Relaxed structures from a DFT study of F at the coincidence interface of Rh(111) with N-terminated wurtzite AlN(000-1)

They can include metastable forms and reference structures, such as a clean host or a free molecule. Learned potentials proposed many of the starting structures, and made any amorphous part.

A slab (Al36N36Rh84, net moment 2.7 μB), relaxed in r2SCAN with the first 30 atoms held:
156
Lattice="8.0621 4.6547 0 -8.0621 4.6547 0 0 0 36.51" pbc="T T F"
N -0.891 1.541 13.892
N -3.589 3.099 13.892
N 1.785 3.099 13.892
N -6.266 4.657 13.892
N -0.891 4.657 13.892
N 4.484 4.657 13.892
N -3.578 6.196 13.892
N 1.796 6.196 13.892
N -0.902 7.754 13.892
Al -2.676 1.566 14.522
Al 2.699 1.566 14.522
Al -0.02 3.099 14.522
Al 5.354 3.098 14.522
Al -2.675 4.632 14.522
Al 2.699 4.632 14.522
Al 0.012 6.221 14.522
Al 2.667 7.753 14.522
Al 0.012 9.287 14.522
Rh -0.451 0.773 16.915
Rh -4.474 3.101 16.915
Rh -1.79 3.099 16.866
Rh 0.9 3.101 16.915
Rh 3.584 3.099 16.866
Rh -5.821 5.422 16.915
Rh -3.138 5.429 16.915
Rh -0.447 5.422 16.915
Rh 2.237 5.428 16.915
Rh 4.928 5.422 16.915
Rh -1.787 7.756 16.915
Rh 0.897 7.754 16.866
N 0.001 3.099 6.498
N -2.686 7.754 6.497
N 2.688 7.754 6.498
N -2.686 4.651 6.667
N 2.689 4.65 6.666
N -5.374 6.202 6.666
N 0.001 6.202 6.667
N 5.376 6.202 6.666
N 0.001 9.305 6.666
Al -0.857 1.612 6.997
Al -3.657 3.099 6.997
Al 1.717 3.099 6.997
Al -6.232 4.585 6.997
Al -0.857 4.586 6.997
Al 4.518 4.586 6.997
Al -3.544 6.267 6.997
Al 1.83 6.267 6.997
Al -0.97 7.754 6.997
N -0.9 1.537 8.942
N -3.571 3.099 8.942
N 1.804 3.099 8.942
N -6.275 4.661 8.942
N -0.9 4.661 8.941
N 4.474 4.661 8.942
N -3.587 6.192 8.942
N 1.787 6.192 8.942
N -0.884 7.754 8.942
Al 0.001 3.099 9.471
Al -2.686 4.65 9.5
Al 2.689 4.65 9.5
Al -5.373 6.203 9.5
Al 0.001 6.202 9.5
Al 5.376 6.203 9.5
Al -2.687 7.754 9.471
Al 2.688 7.754 9.471
Al 0.001 9.305 9.5
N 0 3.099 11.399
N -2.685 4.649 11.414
N 2.689 4.649 11.415
N -5.373 6.203 11.414
N 0.002 6.203 11.414
N 5.377 6.203 11.414
N -2.688 7.754 11.399
N 2.687 7.754 11.399
N 0.002 9.304 11.414
Al -0.893 1.547 11.974
Al -3.586 3.099 11.974
Al 1.788 3.099 11.974
Al -6.267 4.651 11.974
Al -0.893 4.651 11.974
Al 4.482 4.651 11.974
Al -3.58 6.201 11.974
Al 1.795 6.202 11.974
Al -0.899 7.754 11.974
Rh -3.124 2.306 19.093
Rh -0.442 2.341 19.093
Rh 2.25 2.306 19.093
Rh -7.188 4.647 19.093
Rh -4.48 4.649 19.105
Rh -1.813 4.647 19.093
Rh 0.894 4.649 19.105
Rh 3.562 4.647 19.093
Rh 6.269 4.649 19.105
Rh -3.129 6.995 19.093
Rh -0.437 6.96 19.093
Rh 2.245 6.995 19.093
Rh -1.786 1.546 21.281
Rh 0.893 1.546 21.276
Rh -5.83 3.879 21.281
Rh -3.141 3.865 21.281
Rh -0.455 3.879 21.281
Rh 2.234 3.866 21.281
Rh 4.92 3.879 21.281
Rh -4.474 6.2 21.281
Rh -1.795 6.201 21.276
Rh 0.901 6.2 21.281
Rh 3.58 6.201 21.276
Rh -0.453 8.52 21.281
Rh -0.451 0.77 23.478
Rh -4.482 3.096 23.478
Rh -1.795 3.096 23.478
Rh 0.893 3.096 23.478
Rh 3.58 3.096 23.478
Rh -5.827 5.424 23.478
Rh -3.138 5.425 23.478
Rh -0.452 5.424 23.478
Rh 2.236 5.425 23.478
Rh 4.923 5.424 23.478
Rh -1.794 7.751 23.478
Rh 0.893 7.751 23.478
Rh -3.139 2.321 25.683
Rh -0.451 2.32 25.682
Rh 2.236 2.321 25.683
Rh -7.169 4.648 25.683
Rh -4.482 4.648 25.683
Rh -1.794 4.648 25.683
Rh 0.893 4.649 25.683
Rh 3.581 4.648 25.683
Rh 6.267 4.648 25.683
Rh -3.138 6.975 25.682
Rh -0.451 6.976 25.683
Rh 2.236 6.975 25.682
Rh -1.795 1.545 27.862
Rh 0.892 1.545 27.862
Rh -5.826 3.872 27.862
Rh -3.138 3.873 27.862
Rh -0.451 3.872 27.862
Rh 2.236 3.873 27.862
Rh 4.924 3.872 27.862
Rh -4.483 6.2 27.862
Rh -1.795 6.2 27.862
Rh 0.892 6.2 27.862
Rh 3.58 6.2 27.862
Rh -0.451 8.528 27.862
Rh -0.454 0.768 30.015
Rh -4.485 3.095 30.015
Rh -1.798 3.095 30.015
Rh 0.889 3.095 30.015
Rh 3.577 3.095 30.015
Rh -5.829 5.423 30.015
Rh -3.141 5.422 30.015
Rh -0.454 5.423 30.015
Rh 2.234 5.422 30.015
Rh 4.921 5.423 30.015
Rh -1.798 7.75 30.015
Rh 0.89 7.75 30.015

A slab (Al36FN36Rh83, net moment 8.8 μB), relaxed in r2SCAN with the first 30 atoms held:
156
Lattice="8.0621 4.6547 0 -8.0621 4.6547 0 0 0 36.51" pbc="T T F"
N -0.891 1.541 13.892
N -3.589 3.099 13.892
N 1.785 3.099 13.892
N -6.266 4.657 13.892
N -0.891 4.657 13.892
N 4.484 4.657 13.892
N -3.578 6.196 13.892
N 1.796 6.196 13.892
N -0.902 7.754 13.892
Al -2.676 1.566 14.522
Al 2.699 1.566 14.522
Al -0.02 3.099 14.522
Al 5.354 3.098 14.522
Al -2.675 4.632 14.522
Al 2.699 4.632 14.522
Al 0.012 6.221 14.522
Al 2.667 7.753 14.522
Al 0.012 9.287 14.522
Rh -0.451 0.773 16.915
Rh -4.474 3.101 16.915
Rh -1.79 3.099 16.866
Rh 0.9 3.101 16.915
Rh 3.584 3.099 16.866
Rh -5.821 5.422 16.915
Rh -3.138 5.429 16.915
Rh -0.447 5.422 16.915
Rh 2.237 5.428 16.915
Rh 4.928 5.422 16.915
Rh -1.787 7.756 16.915
Rh 0.897 7.754 16.866
N 0.001 3.099 6.498
N -2.686 7.754 6.499
N 2.688 7.754 6.498
N -2.686 4.651 6.666
N 2.688 4.651 6.666
N -5.374 6.202 6.666
N 0.001 6.202 6.666
N 5.376 6.202 6.666
N 0.001 9.305 6.666
Al -0.857 1.613 6.997
Al -3.658 3.099 6.998
Al 1.717 3.099 6.998
Al -6.232 4.586 6.997
Al -0.857 4.586 6.997
Al 4.518 4.586 6.997
Al -3.544 6.267 6.997
Al 1.83 6.267 6.998
Al -0.97 7.754 6.998
N -0.9 1.538 8.941
N -3.571 3.099 8.942
N 1.804 3.099 8.942
N -6.275 4.661 8.942
N -0.9 4.661 8.941
N 4.475 4.661 8.942
N -3.587 6.192 8.942
N 1.787 6.192 8.942
N -0.884 7.754 8.942
Al 0.001 3.099 9.471
Al -2.686 4.65 9.5
Al 2.689 4.65 9.5
Al -5.373 6.203 9.5
Al 0.001 6.203 9.5
Al 5.376 6.203 9.5
Al -2.687 7.754 9.472
Al 2.688 7.754 9.472
Al 0.001 9.305 9.5
N 0 3.099 11.399
N -2.685 4.649 11.414
N 2.689 4.649 11.414
N -5.373 6.203 11.414
N 0.002 6.204 11.414
N 5.377 6.204 11.414
N -2.688 7.754 11.399
N 2.687 7.754 11.399
N 0.002 9.304 11.414
Al -0.893 1.547 11.975
Al -3.586 3.099 11.975
Al 1.788 3.099 11.974
Al -6.267 4.651 11.975
Al -0.892 4.651 11.975
Al 4.482 4.651 11.975
Al -3.58 6.201 11.974
Al 1.795 6.202 11.975
Al -0.899 7.754 11.975
Rh -3.124 2.306 19.093
Rh -0.441 2.341 19.092
Rh 2.25 2.306 19.091
Rh -7.188 4.648 19.093
Rh -4.481 4.65 19.107
Rh -1.813 4.646 19.092
Rh 0.895 4.648 19.104
Rh 3.561 4.646 19.093
Rh 6.269 4.649 19.105
Rh -3.13 6.995 19.095
Rh -0.437 6.959 19.093
Rh 2.245 6.995 19.092
Rh -1.789 1.545 21.282
Rh 0.89 1.545 21.278
Rh -5.829 3.88 21.281
Rh -3.141 3.866 21.282
Rh -0.455 3.88 21.279
Rh 2.233 3.869 21.283
Rh 4.92 3.879 21.281
Rh -4.471 6.199 21.283
Rh -1.795 6.2 21.277
Rh 0.9 6.204 21.282
Rh 3.58 6.2 21.273
Rh -0.453 8.521 21.277
Rh -0.448 0.773 23.471
Rh -4.48 3.099 23.477
Rh -1.791 3.095 23.476
Rh 0.895 3.095 23.482
Rh 3.58 3.093 23.475
Rh -5.825 5.425 23.475
Rh -3.135 5.423 23.491
Rh -0.449 5.421 23.475
Rh 2.235 5.42 23.471
Rh 4.917 5.421 23.483
Rh -1.796 7.748 23.476
Rh 0.893 7.757 23.484
Rh -3.138 2.324 25.682
Rh -0.447 2.321 25.688
Rh 2.233 2.323 25.68
Rh -7.167 4.64 25.677
Rh -4.49 4.643 25.692
Rh -1.794 4.648 25.675
Rh 0.894 4.646 25.688
Rh 3.589 4.65 25.677
Rh 6.28 4.653 25.666
Rh -3.137 6.985 25.69
Rh -0.453 6.974 25.681
Rh 2.239 6.961 25.665
Rh -1.794 1.546 27.849
Rh -4.498 6.208 27.846
Rh 3.574 6.202 27.845
Rh -0.456 8.53 27.846
Rh 0.889 1.577 27.89
Rh -5.84 3.897 27.89
Rh -3.138 3.881 27.853
Rh -0.423 3.855 27.896
Rh 2.207 3.858 27.89
Rh 4.893 3.869 27.891
Rh -1.803 6.195 27.852
Rh 0.891 6.197 27.85
Rh -0.484 0.759 29.979
Rh -4.483 3.095 30.01
Rh -1.804 3.087 29.981
Rh 3.586 3.124 30.017
Rh -5.847 5.401 30.017
Rh -3.105 5.402 29.997
Rh -0.453 5.435 29.981
Rh 4.91 5.433 30.004
Rh 2.23 5.453 29.979
Rh -1.795 7.749 30.011
Rh 0.876 7.754 30.006
F 2.38 2.235 31.474
